Relaxed point defects in HgIn4As4Se (R3m)

Each is one defect in a periodic cell, named by the atoms that it adds and removes. Nearby atoms may have rearranged, and its site needn't be the most stable one. Unless it was free, the lattice is the bulk crystal's, which may come from another functional.

One In vacancy (As28Hg7In27Se7), relaxed in r2SCAN+rVV10:
69
Lattice="8.6085 7.4552 0 -10.7607 3.7276 0 -21.5214 4.9701 17.6427" pbc="T T T"
As -10.767 3.73 2.529
As -6.455 3.728 2.527
As -2.142 3.738 2.516
As 0.003 7.448 2.514
As -8.613 7.458 2.515
As -4.298 7.458 2.527
As 4.305 7.451 2.527
In -4.296 2.483 3.385
In -10.759 6.218 3.41
In -6.451 6.217 3.39
In -2.145 6.216 3.417
In -8.61 9.937 3.412
In -4.306 9.94 3.414
In -0.004 9.94 3.387
As -8.61 2.479 6.049
As -15.059 6.217 6.048
As -10.762 6.211 6.066
As -6.458 6.208 6.055
As -12.911 9.95 6.075
As -8.609 9.939 6.068
As -4.315 9.938 6.073
In -12.915 4.97 6.966
In -8.608 4.964 6.957
In -15.059 8.696 6.965
In -10.761 8.697 6.966
In -6.466 8.686 6.973
In -2.155 8.713 6.973
In -8.603 12.431 6.954
As -17.216 4.972 9.599
As -12.899 4.978 9.605
As -19.384 8.705 9.598
As -15.049 8.688 9.614
As -10.764 8.681 9.605
As -6.478 8.684 9.621
As -12.915 12.448 9.62
In -17.226 7.467 10.491
In -15.066 11.183 10.496
In -10.765 11.172 10.49
In -6.444 11.185 10.493
In -12.902 7.447 10.592
In -8.625 7.445 10.593
In -21.519 7.472 10.595
As -25.82 7.427 13.135
As -17.196 7.471 13.133
As -15.067 11.183 13.14
As -10.785 11.192 13.132
As -12.63 7.275 13.209
As -21.505 7.799 13.21
As -19.671 11.025 13.211
In -14.96 6.247 13.918
In -23.545 6.279 13.917
In -19.455 6.284 13.914
In -12.918 9.802 13.918
In -17.336 10.012 13.919
In -19.39 13.558 13.915
Se -21.519 9.942 16.168
Se -19.364 6.254 16.545
Se -25.793 9.912 16.549
Se -19.409 13.648 16.546
Se -23.639 13.656 16.55
Se -23.68 6.251 16.55
Se -17.245 9.915 16.551
Hg -21.524 4.99 17.582
Hg -27.981 8.693 17.587
Hg -23.437 8.831 17.583
Hg -19.596 8.833 17.583
Hg -21.529 12.158 17.584
Hg -25.807 12.416 17.581
Hg -17.23 12.416 17.58

One interstitial H atom (As28HHg7In28Se7, charge +1), loosely relaxed in r2SCAN+rVV10:
71
Lattice="-8.6085 -7.4552 0 2.1521 -11.1828 0 0 -2.4851 17.6427" pbc="T T T"
Hg -4.336 -7.467 0.049
Hg -2.079 -3.706 0.047
Hg -2.194 -11.195 0.074
Hg 2.068 -11.123 0.07
Hg -6.445 -10.917 0.099
Hg -0.256 -7.578 0.096
Hg -3.782 -15.204 0.215
As -6.457 -18.66 2.61
As -6.459 -11.174 2.623
As -2.137 -11.161 2.614
As -4.309 -7.443 2.604
As -0.002 -7.438 2.619
As -2.178 -3.726 2.599
As -4.308 -14.908 2.67
In -6.473 -16.194 3.44
In -4.279 -12.4 3.446
In -0.014 -4.953 3.447
In 0.002 -12.443 3.463
In -6.437 -8.701 3.471
In -2.149 -8.683 3.464
In -4.293 -4.988 3.509
As -6.464 -16.14 6.078
As -4.314 -12.419 6.081
As -0.005 -12.417 6.095
As -6.465 -8.688 6.1
As -2.161 -8.693 6.096
As -4.304 -4.966 6.129
As -0.004 -4.963 6.082
In -6.456 -13.668 6.949
In -4.305 -9.943 6.948
In 0.004 -9.937 6.946
In -0.001 -2.489 6.949
In -4.314 -17.395 6.954
In -2.154 -13.659 6.951
In -2.138 -6.22 6.955
As -4.319 -17.385 9.59
As -6.472 -13.66 9.585
As -2.165 -13.654 9.587
As -4.318 -9.94 9.582
As -0.009 -9.931 9.583
As -2.164 -6.202 9.586
As -0.015 -2.477 9.584
In -6.461 -18.639 10.441
In -4.31 -14.906 10.438
In -6.466 -11.182 10.439
In -2.153 -11.178 10.441
In -4.309 -7.462 10.422
In -0.011 -7.455 10.438
In -2.161 -3.727 10.439
As -6.477 -18.642 13.088
As -4.312 -14.888 13.086
As -0.025 -14.897 13.084
As -6.488 -11.166 13.083
As -2.177 -11.169 13.082
As -4.31 -7.451 13.068
As -0.035 -7.433 13.077
In -6.471 -16.148 13.834
In -2.164 -16.165 13.905
In -4.331 -12.405 13.916
In -0.028 -12.421 13.921
In -6.451 -8.686 13.91
In -2.162 -8.702 13.934
In -0.021 -4.961 13.927
Se -2.11 -16.125 16.524
Se -6.843 -15.933 16.465
Se -4.283 -12.405 16.528
Se -0.058 -12.441 16.529
Se -6.503 -8.736 16.528
Se -2.223 -8.659 16.542
Se -0.015 -4.901 16.537
H -5.623 -16.661 16.951

One interstitial H atom (As28HHg7In28Se7, charge -1), relaxed in r2SCAN+rVV10:
71
Lattice="-8.6085 -7.4552 0 2.1521 -11.1828 0 0 -2.4851 17.6427" pbc="T T T"
Hg -4.291 -7.463 0.009
Hg -0.004 -7.452 0.031
As -4.301 -14.898 2.538
As -2.156 -11.186 2.538
As -2.163 -3.713 2.547
As -6.462 -18.631 2.56
As -6.45 -11.168 2.566
As -4.315 -7.437 2.578
As -0.007 -7.439 2.591
In -6.446 -16.154 3.405
In -4.296 -12.431 3.419
In 0.003 -12.425 3.422
In -6.459 -8.695 3.431
In -2.157 -8.708 3.402
In -4.302 -4.959 3.435
In 0.007 -4.953 3.411
As -2.157 -8.709 6.049
As -6.453 -16.146 6.054
As -4.316 -12.426 6.057
As 0.01 -12.424 6.064
As -6.466 -8.699 6.076
As -4.31 -4.966 6.08
As -0.005 -4.958 6.057
In -2.147 -13.659 6.927
In -4.302 -9.953 6.942
In 0.009 -9.945 6.938
In -2.139 -6.228 6.926
In -4.307 -17.405 6.956
In -6.462 -13.674 6.953
In 0.007 -2.494 6.986
As -4.34 -17.423 9.586
As -6.416 -13.691 9.586
As -2.169 -13.621 9.554
As -4.343 -9.936 9.572
As 0.002 -9.948 9.581
As -2.138 -6.261 9.559
As -0.087 -2.565 9.614
In -6.469 -18.717 10.434
In -6.482 -11.206 10.433
In -2.171 -11.158 10.44
In 0.038 -7.461 10.433
In -4.228 -14.957 10.507
In -4.308 -7.451 10.465
In -2.314 -3.831 10.546
H -2.082 -16.063 11.451
As -6.442 -18.596 13.087
As -4.396 -14.838 13.135
As -6.436 -11.17 13.091
As -2.127 -11.193 13.091
As -4.316 -7.558 13.098
As -0.033 -7.45 13.088
As -2.029 -3.657 13.163
In -2.133 -16.147 13.382
In -6.492 -16.135 13.968
In -4.286 -12.384 13.977
In 0.049 -12.381 13.984
In -6.482 -8.71 13.972
In -2.148 -8.725 13.966
In 0.065 -4.985 13.981
Se -2.151 -16.162 16.267
Se -6.448 -16.176 16.571
Se -4.278 -12.43 16.579
Se -0.027 -12.418 16.585
Se -6.453 -8.675 16.572
Se -2.145 -8.673 16.568
Se -0.012 -4.99 16.581
Hg -4.141 -17.302 17.616
Hg -2.145 -13.871 17.617
Hg -6.452 -13.68 17.64
Hg -8.6 -9.939 17.63
Hg -2.316 -6.125 17.625

One interstitial O atom (As28Hg7In28OSe7, charge -2), relaxed in r2SCAN+rVV10:
71
Lattice="-8.6085 -7.4552 0 2.1521 -11.1828 0 0 -2.4851 17.6427" pbc="T T T"
Hg -4.182 -14.84 0.007
Hg 2.129 -11.186 -0.002
Hg -0.031 -7.473 0.036
Hg -4.306 -7.427 0.019
Hg -2.283 -3.644 0.006
As -6.466 -11.191 2.53
As -2.178 -11.203 2.544
As -6.485 -18.645 2.568
As -4.328 -14.911 2.572
As -4.338 -7.453 2.59
As -0.036 -7.459 2.593
As -2.178 -3.735 2.573
In -6.48 -16.166 3.42
In -4.325 -12.432 3.441
In -0.016 -12.44 3.434
In -6.483 -8.73 3.425
In -2.182 -8.734 3.419
In 0.005 -4.972 3.422
In -4.324 -4.977 3.466
As -6.486 -16.137 6.055
As -4.341 -12.409 6.073
As -0.004 -12.426 6.064
As -6.493 -8.737 6.062
As -2.187 -8.731 6.052
As -4.325 -4.976 6.104
As 0.011 -4.967 6.058
In -4.349 -17.437 6.915
In -2.17 -13.648 6.926
In -2.126 -6.245 6.905
In -6.458 -13.679 7.021
In -4.327 -9.943 7.027
In -0.012 -9.948 6.959
In -0.025 -2.508 7.024
As -4.463 -17.48 9.516
As -2.162 -13.526 9.525
As -2.051 -6.303 9.504
As -6.271 -13.707 9.643
As -0.01 -9.93 9.596
As -4.383 -9.743 9.647
As -0.167 -2.645 9.645
In -6.533 -18.794 10.407
In -6.468 -11.187 10.383
In -2.245 -11.073 10.402
In 0.134 -7.433 10.413
In -4.005 -15.102 10.568
In -4.33 -7.118 10.568
In -2.469 -3.933 10.57
O -2.164 -16.171 11.304
As -6.457 -18.61 13.071
As -6.476 -11.197 13.067
As -2.141 -11.225 13.07
As -0.062 -7.474 13.076
As -4.414 -14.852 13.181
As -4.34 -7.587 13.178
As -2.066 -3.696 13.181
In -2.166 -16.179 13.51
In -6.515 -16.145 13.958
In -4.317 -12.387 13.958
In 0.041 -12.414 13.951
In -6.514 -8.753 13.968
In -2.166 -8.773 13.958
In 0.032 -5.013 13.965
Se -2.167 -16.164 16.357
Se -6.472 -16.204 16.574
Se -4.291 -12.398 16.573
Se -0.042 -12.425 16.566
Se -6.489 -8.686 16.582
Se -2.148 -8.671 16.572
Se -0.012 -4.994 16.579
Hg -2.174 -13.819 17.618
Hg -6.443 -13.699 17.602

One interstitial O atom (As64Hg16In64OSe16), loosely relaxed in r2SCAN+rVV10:
161
Lattice="-17.2171 0 0 -8.6085 -14.9104 0 -8.6085 4.9701 17.6427" pbc="T T T"
Hg -25.821 -14.908 -0.002
Hg -23.663 -11.178 0.004
Hg -19.354 -11.178 0.034
Hg -10.749 -11.177 0.005
Hg -21.497 -7.454 0.01
Hg -17.206 -7.452 0.003
Hg -12.914 -7.463 0.036
Hg -8.582 -7.453 0.017
Hg -19.359 -3.721 0.014
Hg -15.059 -3.732 0.004
Hg -10.753 -3.718 0.028
Hg -6.44 -3.724 0.012
Hg -12.906 -0.002 0.002
Hg -8.596 0.006 0.018
Hg -4.292 -0.004 0.011
As -23.658 -11.169 2.566
As -19.352 -11.189 2.595
As -15.029 -11.166 2.555
As -10.738 -11.169 2.565
As -17.181 -7.453 2.563
As -21.484 -7.449 2.572
As -12.881 -7.447 2.591
As -8.571 -7.446 2.578
As -19.344 -3.717 2.575
As -15.042 -3.735 2.565
As -10.734 -3.718 2.586
As -6.427 -3.719 2.573
As -17.209 0.001 2.559
As -12.903 -0.025 2.566
As -8.583 0.011 2.577
As -4.282 0.006 2.572
In -21.528 -12.452 3.395
In -25.806 -12.424 3.392
In -17.172 -12.411 3.41
In -12.886 -12.417 3.413
In -23.635 -8.685 3.426
In -19.33 -8.69 3.413
In -15.032 -8.689 3.428
In -10.723 -8.687 3.429
In -21.493 -4.963 3.423
In -17.197 -4.969 3.42
In -12.887 -4.959 3.433
In -8.578 -4.96 3.427
In -15.069 -1.25 3.403
In -19.354 -1.235 3.434
In -10.732 -1.232 3.427
In -6.432 -1.234 3.425
As -25.796 -12.371 6.043
As -16.986 -12.373 6.042
As -21.084 -12.235 6
As -15.095 -1.31 6.046
As -12.819 -12.396 6.058
As -23.628 -8.658 6.071
As -14.996 -8.662 6.07
As -10.707 -8.671 6.07
As -19.268 -8.637 6.056
As -21.483 -4.951 6.067
As -17.181 -4.981 6.064
As -12.868 -4.917 6.071
As -8.574 -4.945 6.071
As -19.342 -1.219 6.076
As -10.726 -1.196 6.066
As -6.421 -1.234 6.068
In -17.135 -9.908 6.943
In -12.852 -9.916 6.944
In -21.43 -9.808 6.94
In -23.641 -6.174 6.946
In -19.329 -6.18 6.947
In -15.008 -6.179 6.941
In -10.73 -6.186 6.937
In -21.489 -2.47 6.943
In -17.231 -2.523 6.943
In -8.589 -2.461 6.937
In -19.309 1.269 6.949
In -10.478 1.277 6.916
In -25.772 -9.896 6.959
In -12.888 -2.425 6.952
In -6.307 1.239 6.951
In -15.365 1.043 7.124
O -13.404 1.662 7.119
As -10.752 1.255 9.541
As -21.523 -9.959 9.571
As -25.819 -9.924 9.589
As -17.195 -9.935 9.577
As -12.895 -9.934 9.581
As -23.658 -6.203 9.583
As -19.368 -6.225 9.585
As -15.051 -6.202 9.579
As -10.752 -6.202 9.575
As -21.513 -2.483 9.581
As -17.231 -2.493 9.588
As -12.91 -2.475 9.581
As -8.604 -2.475 9.576
As -19.378 1.246 9.592
As -6.45 1.244 9.583
As -15.193 1.188 9.726
In -23.684 -11.199 10.443
In -19.354 -11.183 10.427
In -15.047 -11.18 10.444
In -17.203 -7.451 10.443
In -23.669 -3.716 10.448
In -10.755 -3.716 10.445
In -12.933 0.029 10.382
In -8.62 0.013 10.448
In -27.968 -11.179 10.458
In -21.522 -7.476 10.451
In -25.816 -7.436 10.452
In -12.902 -7.447 10.452
In -19.373 -3.743 10.455
In -15.067 -3.717 10.451
In -21.527 0 10.458
In -17.311 -0.052 10.578
As -12.903 0.007 13.046
As -27.965 -11.175 13.096
As -23.663 -11.184 13.088
As -19.36 -11.181 13.072
As -15.05 -11.182 13.084
As -21.519 -7.458 13.09
As -17.207 -7.453 13.083
As -25.815 -7.45 13.092
As -12.903 -7.449 13.092
As -23.667 -3.723 13.087
As -19.364 -3.733 13.095
As -15.054 -3.722 13.09
As -10.753 -3.718 13.086
As -21.515 -0.002 13.098
As -8.604 0.006 13.088
As -17.248 -0.022 13.192
In -27.969 -8.689 13.946
In -23.668 -8.701 13.945
In -19.362 -8.698 13.931
In -15.056 -8.696 13.935
In -25.82 -4.963 13.936
In -21.518 -4.972 13.934
In -17.207 -4.969 13.937
In -12.902 -4.964 13.941
In -23.673 -1.238 13.938
In -15.043 -1.235 13.938
In -10.764 -1.228 13.931
In -21.509 2.486 13.939
In -12.9 2.478 13.928
In -8.601 2.492 13.931
In -19.397 -1.267 13.999
In -17.209 2.491 13.953
Se -32.27 -8.69 16.54
Se -23.659 -8.69 16.548
Se -19.36 -8.689 16.536
Se -30.11 -4.969 16.545
Se -25.816 -4.964 16.538
Se -21.506 -4.96 16.535
Se -17.203 -4.96 16.539
Se -27.96 -1.23 16.538
Se -23.657 -1.242 16.54
Se -15.037 -1.236 16.545
Se -25.813 2.492 16.536
Se -21.51 2.485 16.541
Se -12.898 2.489 16.533
Se -27.966 -8.689 16.551
Se -19.367 -1.244 16.593
Se -17.208 2.494 16.556
Hg -23.659 -6.202 17.639

One interstitial Be atom (As28BeHg7In28Se7, charge +2), loosely relaxed in r2SCAN+rVV10:
71
Lattice="-8.6085 -7.4552 0 2.1521 -11.1828 0 0 -2.4851 17.6427" pbc="T T T"
Hg -4.576 -14.983 0.135
Hg -6.336 -11.404 0.111
Hg -2.509 -10.919 0.075
Hg -4.34 -7.498 0.083
Hg -8.226 -7.314 0.088
Hg -2.211 -4.142 0.079
Hg -0.029 -7.232 0.153
As -6.463 -18.637 2.585
As -4.287 -14.891 2.632
As -6.528 -11.191 2.616
As -2.196 -11.202 2.571
As -4.321 -7.482 2.606
As -0.009 -7.523 2.649
As -2.155 -3.77 2.585
In -0.017 -12.454 3.356
In -6.414 -16.177 3.47
In -4.35 -12.404 3.464
In -2.183 -8.754 3.468
In -6.474 -8.705 3.457
In -4.291 -5.01 3.451
In -0.027 -5.041 3.478
As -0.023 -12.437 5.997
As -6.47 -16.169 6.087
As -4.331 -12.431 6.081
As -6.468 -8.716 6.076
As -2.175 -8.718 6.084
As -4.329 -4.989 6.071
As -0.017 -4.99 6.092
In -4.315 -17.425 6.941
In -6.463 -13.696 6.943
In -2.159 -13.684 6.889
In -0.011 -9.975 6.912
In -2.169 -6.24 6.922
In -0.023 -2.497 6.893
In -4.317 -9.963 6.96
As -2.165 -13.683 9.521
As -0.011 -9.957 9.55
As -2.163 -6.242 9.546
As -0.014 -2.497 9.522
As -4.322 -17.426 9.572
As -6.453 -13.694 9.571
As -4.314 -9.96 9.589
In -2.157 -3.756 10.33
In -6.475 -18.675 10.406
In -4.286 -14.948 10.402
In -6.478 -11.211 10.387
In -2.143 -11.223 10.399
In -4.305 -7.475 10.409
In 0 -7.476 10.397
As -6.478 -11.206 13.034
As -2.149 -11.221 13.046
As 0.001 -7.453 13.047
As -2.16 -3.753 12.964
As -6.487 -18.679 13.054
As -4.282 -14.953 13.053
As -4.303 -7.469 13.052
In -6.451 -16.19 13.799
In -4.313 -12.464 13.807
In -6.456 -8.728 13.818
In -2.136 -8.733 13.807
In -2.111 -16.185 13.888
In -0.012 -12.496 13.883
In -0.021 -4.974 13.875
Se -6.519 -16.208 16.441
Be -0.018 -14.927 16.419
Se -4.54 -12.385 16.43
Se -2.174 -8.913 16.432
Se -6.307 -8.578 16.44
Se -1.915 -16.018 16.521
Se -0.015 -12.745 16.517
Se -0.25 -4.838 16.514

One interstitial Be atom (As28BeHg7In28Se7), loosely relaxed in r2SCAN+rVV10:
71
Lattice="-8.6085 -7.4552 0 2.1521 -11.1828 0 0 -2.4851 17.6427" pbc="T T T"
Hg -4.273 -14.913 1.408
As -6.445 -18.62 2.453
As -6.435 -11.203 2.474
As -2.185 -11.207 2.459
As -0.002 -7.466 2.479
As -4.336 -7.435 2.454
As -2.16 -3.703 2.474
In 0.002 -12.404 3.325
In -6.459 -8.707 3.333
In -2.181 -8.709 3.301
In 0.006 -4.974 3.318
In -6.542 -16.216 3.476
In -4.301 -12.351 3.503
In -4.207 -5.019 3.47
As -4.313 -14.932 4.036
As -0.027 -12.426 5.971
As -2.177 -8.682 5.97
As -6.478 -8.647 5.978
As 0.032 -4.955 5.964
As -6.602 -16.207 6.137
As -4.201 -5.024 6.13
As -4.296 -12.282 6.151
In -6.427 -13.675 6.848
In -0.003 -2.476 6.823
In -4.324 -17.35 6.857
In -2.158 -13.683 6.866
In -2.041 -6.242 6.934
In -0.118 -9.996 6.96
In -4.324 -9.823 6.964
As -4.32 -17.378 9.504
As -2.155 -13.654 9.514
As -6.478 -13.649 9.495
As -0.013 -2.468 9.466
As -4.327 -9.887 9.584
As -0.064 -9.946 9.579
As -2.115 -6.212 9.556
In -6.47 -18.637 10.338
In -4.315 -14.892 10.342
In -6.481 -11.176 10.362
In -2.196 -11.198 10.425
In 0.024 -7.462 10.417
In -4.299 -7.408 10.387
In -2.143 -3.717 10.365
As -6.471 -18.646 12.974
As -4.317 -14.894 12.977
As -6.479 -11.19 13.006
As -4.304 -7.434 13.009
As -2.135 -3.716 13.008
As -2.176 -11.189 13.055
As -0.005 -7.447 13.051
In -6.449 -16.171 13.809
In -2.145 -16.13 13.8
In -6.456 -8.705 13.79
In -4.327 -12.44 13.864
In 0.004 -12.427 13.86
In -2.16 -8.7 13.857
In 0.001 -4.975 13.904
Se -6.23 -16.335 16.396
Se -2.362 -16.303 16.387
Se -6.433 -8.464 16.382
Se -0.067 -12.545 16.466
Se -4.354 -12.345 16.469
Se -2.021 -8.696 16.465
Se 0.039 -4.976 16.512
Be -4.278 -17.433 16.783
Hg -6.382 -13.822 17.545
Hg -2.329 -13.797 17.535
Hg -8.541 -9.872 17.521
Hg -4.248 -9.78 17.533
Hg -2.197 -6.207 17.546
Hg 0.149 -10.087 17.563

One interstitial Be atom (As28BeHg7In28Se7, charge +1, atomic moments summing to 0.6 μB), loosely relaxed in r2SCAN+rVV10:
71
Lattice="-8.6085 -7.4552 0 2.1521 -11.1828 0 0 -2.4851 17.6427" pbc="T T T"
Hg -4.287 -14.918 1.194
As -6.444 -18.619 2.474
As -6.452 -11.205 2.481
As -2.173 -11.211 2.474
As 0.003 -7.455 2.49
As -4.336 -7.442 2.471
As -2.17 -3.706 2.486
In 0.01 -12.414 3.345
In -6.462 -8.716 3.347
In -2.168 -8.712 3.303
In -0.004 -4.97 3.34
In -6.601 -16.245 3.546
In -4.156 -5.06 3.533
In -4.306 -12.278 3.551
As -4.313 -14.919 3.708
As -0.015 -12.413 5.986
As -6.472 -8.677 5.989
As -2.17 -8.687 5.97
As 0.001 -4.956 5.98
As -6.555 -16.189 6.171
As -4.305 -12.325 6.173
As -4.233 -5.012 6.159
In -4.313 -17.398 6.896
In -6.465 -13.657 6.883
In -2.136 -13.67 6.89
In -2.068 -6.254 6.948
In -0.007 -2.48 6.851
In -0.095 -9.979 6.965
In -4.312 -9.847 6.963
As -4.311 -17.389 9.53
As -6.475 -13.651 9.518
As -2.142 -13.654 9.527
As -0.009 -2.472 9.487
As -4.318 -9.903 9.581
As -0.048 -9.936 9.582
As -2.121 -6.215 9.566
In -6.468 -18.64 10.347
In -4.304 -14.894 10.338
In -6.473 -11.177 10.37
In -2.178 -11.196 10.42
In 0.023 -7.458 10.427
In -4.292 -7.428 10.396
In -2.135 -3.725 10.376
As -6.47 -18.647 12.982
As -4.31 -14.893 12.975
As -6.473 -11.202 13.015
As -4.293 -7.446 13.018
As -2.125 -3.718 13.02
As -2.166 -11.189 13.05
As -0.006 -7.442 13.06
In -6.447 -16.167 13.782
In -2.14 -16.134 13.773
In -6.451 -8.716 13.764
In -4.312 -12.438 13.86
In 0.005 -12.428 13.859
In -2.148 -8.709 13.861
In 0.005 -4.975 13.923
Se -6.24 -16.316 16.393
Se -2.376 -16.299 16.383
Se -6.45 -8.46 16.376
Be -4.295 -17.428 16.513
Se -0.094 -12.546 16.467
Se -4.358 -12.315 16.467
Se -2.014 -8.695 16.472
Se 0.029 -4.958 16.532
Hg -6.445 -21.037 17.544
Hg -6.373 -13.762 17.551
Hg -2.364 -13.764 17.557
Hg 0.129 -10.108 17.576
Hg -4.231 -9.751 17.556
Hg -2.184 -6.223 17.558

One interstitial B atom (As28BHg7In28Se7, charge +3), relaxed in r2SCAN+rVV10:
71
Lattice="-8.6085 -7.4552 0 2.1521 -11.1828 0 0 -2.4851 17.6427" pbc="T T T"
Hg -2.633 -10.832 0.114
Hg -4.388 -7.581 0.106
Hg -8.08 -7.196 0.117
Hg -2.281 -4.29 0.141
Hg -4.668 -14.993 0.204
Hg -6.322 -11.587 0.186
Hg -0.159 -7.148 0.243
As -6.443 -18.579 2.579
As -2.191 -11.157 2.575
As -6.519 -11.136 2.647
As -4.297 -7.433 2.617
As -2.129 -3.734 2.595
As -4.268 -14.835 2.669
As 0.015 -7.486 2.712
In 0 -12.405 3.325
In -6.38 -16.139 3.516
In -4.344 -12.342 3.502
In -2.175 -8.716 3.5
In -6.455 -8.636 3.467
In -4.269 -4.962 3.47
In -0.006 -4.999 3.529
As -0.002 -12.405 5.968
As -6.454 -16.139 6.122
As -4.316 -12.402 6.105
As -6.444 -8.678 6.078
As -2.162 -8.7 6.106
As -4.309 -4.958 6.083
As -0.001 -4.951 6.131
In -2.136 -13.65 6.879
In 0.004 -9.956 6.918
In -2.153 -6.221 6.919
In 0 -2.446 6.883
In -4.292 -17.393 6.952
In -6.446 -13.664 6.967
In -4.305 -9.934 6.977
As -2.149 -13.658 9.508
As -2.134 -6.236 9.538
As 0.021 -2.458 9.508
As -4.297 -17.407 9.579
As -6.428 -13.669 9.593
As -4.294 -9.941 9.605
As 0.004 -9.936 9.556
In -2.126 -3.736 10.238
In -6.457 -18.646 10.403
In -4.258 -14.931 10.401
In -6.462 -11.186 10.388
In -2.122 -11.208 10.398
In -4.28 -7.452 10.4
In 0.027 -7.456 10.398
As -2.125 -3.725 12.867
As -6.443 -11.17 13.041
As -4.268 -7.448 13.047
As -6.464 -18.644 13.058
As -4.247 -14.923 13.064
As -2.121 -11.197 13.052
As 0.043 -7.411 13.059
In -6.415 -16.156 13.803
In -2.046 -16.148 13.803
In 0.019 -12.501 13.811
In -4.281 -12.435 13.809
In -6.432 -8.691 13.802
In -2.091 -8.702 13.775
In -0.014 -4.915 13.827
Se -6.59 -16.285 16.442
B 0.008 -14.906 16.419
Se -4.662 -12.416 16.421
Se -2.217 -8.974 16.398
Se -6.209 -8.487 16.42
Se -1.687 -15.921 16.495
Se -0.042 -12.936 16.499
Se -0.398 -4.664 16.508

One interstitial B atom (As28BHg7In28Se7, charge +1), loosely relaxed in r2SCAN+rVV10:
71
Lattice="-8.6085 -7.4552 0 2.1521 -11.1828 0 0 -2.4851 17.6427" pbc="T T T"
Hg -4.286 -7.533 0.124
Hg -4.365 -14.888 0.172
Hg -6.439 -11.453 0.175
Hg -2.82 -10.765 0.219
Hg 0.106 -7.322 0.199
Hg -7.878 -7.032 0.243
Hg -2.139 -4.563 0.257
In 0 -12.432 1.794
As -6.461 -18.604 2.629
As -2.174 -11.177 2.636
As -2.137 -3.733 2.645
As -4.286 -14.86 2.693
As -6.5 -11.166 2.679
As -0.001 -7.484 2.708
As -4.304 -7.441 2.655
In -6.421 -16.145 3.544
In -4.323 -12.384 3.546
In -6.466 -8.671 3.506
In -2.171 -8.724 3.541
In -4.286 -4.962 3.525
In -0.001 -4.998 3.556
As -0.01 -12.395 5.623
As -6.478 -8.691 6.121
As -2.149 -8.717 6.15
As -4.301 -4.944 6.138
As -6.479 -16.152 6.156
As -4.302 -12.427 6.152
As 0.005 -4.935 6.16
In -2.001 -13.577 6.844
In -0.152 -2.376 6.849
In 0.004 -10.11 6.886
In -2.139 -6.227 6.943
In -4.295 -17.391 6.973
In -6.453 -13.673 6.996
In -4.323 -9.94 6.99
As -2.137 -13.654 9.493
As -0.012 -9.93 9.544
As -0.03 -2.441 9.495
As -4.329 -17.405 9.613
As -6.437 -13.665 9.621
As -4.306 -9.931 9.63
As -2.145 -6.2 9.57
In -4.247 -14.917 10.419
In -6.505 -11.161 10.385
In -2.124 -11.214 10.417
In 0.007 -7.45 10.425
In -4.289 -7.432 10.424
In -2.143 -3.711 10.369
In -6.5 -18.647 10.457
As -6.532 -11.177 13.04
As -2.159 -3.722 12.994
As -6.534 -18.658 13.116
As -4.251 -14.933 13.085
As -2.123 -11.218 13.065
As -4.293 -7.398 13.069
As 0.001 -7.385 13.09
In -6.453 -16.147 13.809
In -4.334 -12.415 13.77
In -6.453 -8.685 13.768
In -2.138 -8.712 13.766
In -2.065 -16.127 14.02
In -0.031 -12.525 14.033
In -0.067 -4.911 14.031
Se -4.749 -12.346 16.389
Se -2.069 -9.137 16.381
Se -6.089 -8.423 16.381
Se -6.442 -16.23 16.467
Se -1.726 -16 16.629
Se -0.081 -12.911 16.643
Se -0.346 -4.681 16.646
B -0.004 -14.926 17.083

One interstitial B atom (As28BHg7In28Se7, charge +2, atomic moments summing to 0.5 μB), loosely relaxed in r2SCAN+rVV10:
71
Lattice="-8.6085 -7.4552 0 2.1521 -11.1828 0 0 -2.4851 17.6427" pbc="T T T"
Hg -2.629 -10.839 0.092
Hg -4.377 -7.57 0.073
Hg -8.091 -7.201 0.099
Hg -2.263 -4.283 0.117
Hg -4.65 -14.991 0.177
Hg -6.332 -11.56 0.161
Hg -0.124 -7.184 0.203
As -6.437 -18.576 2.569
As -2.195 -11.153 2.562
As -6.515 -11.142 2.633
As -4.299 -7.44 2.593
As -2.131 -3.739 2.581
As -4.267 -14.84 2.652
As 0.014 -7.485 2.686
In 0.002 -12.405 3.287
In -6.382 -16.137 3.505
In -4.339 -12.35 3.491
In -2.172 -8.715 3.487
In -6.457 -8.641 3.455
In -4.268 -4.969 3.453
In -0.009 -5.002 3.507
As -0.006 -12.406 5.942
As -6.455 -16.141 6.113
As -4.311 -12.41 6.099
As -6.451 -8.689 6.071
As -2.161 -8.691 6.096
As -4.311 -4.967 6.069
As 0.001 -4.954 6.113
In -4.293 -17.401 6.947
In -2.125 -13.659 6.88
In 0.002 -9.961 6.912
In -2.151 -6.212 6.929
In -0.016 -2.452 6.887
In -6.448 -13.664 6.962
In -4.303 -9.936 6.963
As -2.137 -13.669 9.51
As 0.005 -9.933 9.546
As -2.139 -6.213 9.548
As 0.001 -2.468 9.515
As -4.3 -17.405 9.572
As -6.433 -13.667 9.584
As -4.293 -9.933 9.588
In -6.457 -18.65 10.405
In -4.261 -14.925 10.4
In -6.462 -11.178 10.379
In -2.125 -11.209 10.385
In 0.019 -7.451 10.403
In -4.28 -7.447 10.405
In -2.131 -3.731 10.352
As -6.467 -11.172 13.023
As -2.107 -11.205 13.031
As -4.268 -7.43 13.043
As -2.128 -3.73 12.978
As -6.473 -18.648 13.051
As -4.237 -14.92 13.052
As 0.034 -7.405 13.054
In -2.102 -8.713 13.743
In -6.416 -16.152 13.76
In -4.291 -12.418 13.766
In -6.426 -8.689 13.763
In -2.067 -16.151 13.921
In 0.017 -12.488 13.909
In -0.001 -4.928 13.937
Se -6.569 -16.269 16.417
Se -4.656 -12.41 16.391
Se -2.203 -8.977 16.38
Se -6.217 -8.491 16.395
Se -0.03 -12.925 16.549
Se -1.701 -15.91 16.564
B 0.007 -14.903 16.569
Se -0.403 -4.683 16.578
